Relaxed surfaces of MgRhIn (P42/mmc)

Miller indices refer to the conventional cell with roughly a = 4.5 Å, c = 5.9 Å. A slab's termination, or an adsorbate's site, needn't be the most stable one. Unless it was free, the lattice is the bulk crystal's, which may come from another functional.

A (100) slab (12 In, 12 Mg and 12 Rh atoms), relaxed in r2SCAN:
36
Lattice="5.9522 0 0 0 9.0292 0 0 0 27.8837" pbc="T T F"
In 0 0 7.113
Mg 2.976 0 7.147
Rh 1.507 0 9.325
Rh 4.445 0 9.325
Mg 0 2.316 9.332
Mg 0 6.713 9.332
In 2.976 2.321 9.359
In 2.976 6.708 9.359
Rh 1.482 4.515 9.636
Rh 4.47 4.515 9.636
In 0 0 11.566
Mg 2.976 0 11.608
In 0 4.515 11.775
Mg 2.976 4.515 11.77
Rh 1.478 0 13.849
Rh 4.474 0 13.849
Mg 0 2.257 13.942
In 2.976 2.257 13.942
Mg 0 6.772 13.942
In 2.976 6.772 13.942
Rh 1.478 4.515 14.035
Rh 4.474 4.515 14.035
In 0 0 16.109
Mg 2.976 0 16.114
In 0 4.515 16.318
Mg 2.976 4.515 16.275
Rh 1.482 0 18.247
Rh 4.47 0 18.247
In 2.976 2.193 18.524
In 2.976 6.836 18.524
Mg 0 2.199 18.552
Rh 1.507 4.515 18.559
Rh 4.445 4.515 18.559
Mg 0 6.83 18.552
Mg 2.976 4.515 20.737
In 0 4.515 20.77

A (100) slab (6 In, 6 Mg and 6 Rh atoms), relaxed in r2SCAN with the first 6 atoms held:
18
Lattice="4.5146 0 0 0 5.9522 0 0 0 25.6264" pbc="T T F"
Mg 2.257 0 11.685
Rh 0 1.488 11.685
In 2.257 2.976 11.685
Rh 0 4.464 11.685
In 0 0 13.942
Mg 0 2.976 13.942
Mg 2.257 0 6.97
In 2.257 2.976 7.048
Rh 0 1.501 7.279
Rh 0 4.451 7.279
In 0 0 9.414
Mg 0 2.976 9.421
Mg 2.257 0 16.173
Rh 0 1.494 16.201
In 2.257 2.976 16.16
Rh 0 4.458 16.201
In 0 0 18.44
Mg 0 2.976 18.391

A (112) slab (10 In, 10 Mg and 10 Rh atoms), relaxed in r2SCAN:
30
Lattice="6.3846 0 0 0 8.7288 0 0 0 23.0473" pbc="T T F"
Mg 1.61 3.167 7.116
In 4.754 3.152 7.113
Mg 1.582 7.532 7.116
In 4.823 7.516 7.113
Rh 6.323 0.965 7.344
Rh 3.254 5.33 7.344
Rh 0.011 3.031 9.313
Rh 3.182 7.395 9.313
In 1.62 0.847 9.353
Mg 4.773 0.836 9.383
In 1.572 5.212 9.353
Mg 4.804 5.201 9.383
Rh 3.192 0.709 11.524
Mg 1.596 2.891 11.524
In 4.788 2.891 11.524
Rh 0 5.074 11.524
Mg 1.596 7.256 11.524
In 4.788 7.256 11.524
In 1.62 0.571 13.694
Mg 4.773 0.582 13.665
Rh 3.182 2.752 13.735
In 1.572 4.935 13.694
Mg 4.804 4.946 13.665
Rh 0.011 7.116 13.735
Rh 6.323 0.453 15.703
Rh 3.254 4.817 15.703
Mg 1.582 2.615 15.931
In 4.823 2.631 15.934
Mg 1.61 6.98 15.931
In 4.754 6.995 15.934

A (201) slab (10 In, 10 Mg and 10 Rh atoms), relaxed in r2SCAN with the first 12 atoms held:
30
Lattice="4.5146 0 0 0 12.7316 0 0 0 24.3654" pbc="T T F"
Mg 0 1.982 10.336
In 2.257 8.348 10.336
Rh 0 9.739 10.864
In 0 4.765 11.391
Mg 2.257 11.131 11.391
Rh 0 12.522 11.919
In 2.257 1.182 12.447
Mg 0 7.548 12.447
Rh 0 2.573 12.974
Mg 2.257 3.965 13.502
In 0 10.33 13.502
Rh 0 5.356 14.029
In 0 6.215 7.213
Mg 2.257 0.119 7.321
Rh 0 1.383 7.862
In 2.257 2.945 7.922
Mg 0 9.06 8.31
Rh 0 4.137 8.773
In 0 11.911 9.249
Mg 2.257 5.516 9.369
Rh 0 6.951 9.832
Mg 0 0.388 14.531
In 2.257 6.822 14.54
Rh 0 8.197 15.059
In 0 3.154 15.646
Mg 2.257 9.443 15.954
Rh 0 10.981 16.027
Mg 0 6.125 16.537
In 2.257 12.339 16.778
Rh 0 0.92 17.001

A (111) slab (20 In, 20 Mg and 20 Rh atoms), relaxed in r2SCAN:
60
Lattice="6.3846 0 0 0 13.5084 0 0 0 28.4061" pbc="T T F"
Rh 0.03 3.861 7.477
In 1.542 1.783 7.877
Mg 4.844 1.811 7.909
Mg 1.638 8.377 7.926
In 4.671 8.308 8.006
Rh 6.378 6.455 8.699
Rh 3.144 13.382 8.786
Mg 4.773 11.277 9.148
In 1.603 11.284 9.154
In 4.678 4.511 9.253
Mg 1.588 4.446 9.362
Rh 0.02 9.234 9.871
Rh 3.198 2.41 10.003
In 4.818 0.352 10.73
In 1.631 7.139 10.681
Mg 1.587 0.338 10.758
Mg 4.882 7.067 10.791
Rh 3.183 5.048 11.413
Rh 6.381 11.778 11.353
In 4.784 9.738 12.035
In 1.64 2.967 12.143
Mg 4.83 3.009 12.069
Mg 1.615 9.751 12.056
Rh 0.011 0.914 12.815
Rh 3.196 7.686 12.799
Mg 1.556 5.637 13.465
In 4.741 5.593 13.543
In 1.594 12.331 13.496
Mg 4.817 12.332 13.515
Rh 0 3.539 14.203
Rh 3.212 10.293 14.203
Mg 1.556 1.442 14.941
In 4.741 1.486 14.863
In 1.594 8.255 14.91
Mg 4.817 8.255 14.891
Rh 0.011 6.165 15.591
Rh 3.196 12.901 15.608
In 1.64 4.112 16.263
Mg 4.83 4.07 16.337
Mg 1.615 10.835 16.35
In 4.784 10.849 16.371
Rh 3.183 2.03 16.993
Rh 6.381 8.809 17.053
Mg 4.882 0.012 17.615
Mg 1.587 6.74 17.648
In 4.818 6.727 17.676
In 1.631 13.447 17.726
Rh 3.198 4.668 18.403
Rh 0.02 11.352 18.535
Mg 1.588 2.632 19.044
In 4.678 2.567 19.153
In 1.603 9.302 19.252
Mg 4.773 9.309 19.258
Rh 3.144 7.204 19.62
Rh 6.378 0.623 19.707
In 4.671 12.279 20.4
In 1.542 5.296 20.529
Mg 4.844 5.267 20.497
Mg 1.638 12.21 20.481
Rh 0.03 3.217 20.929
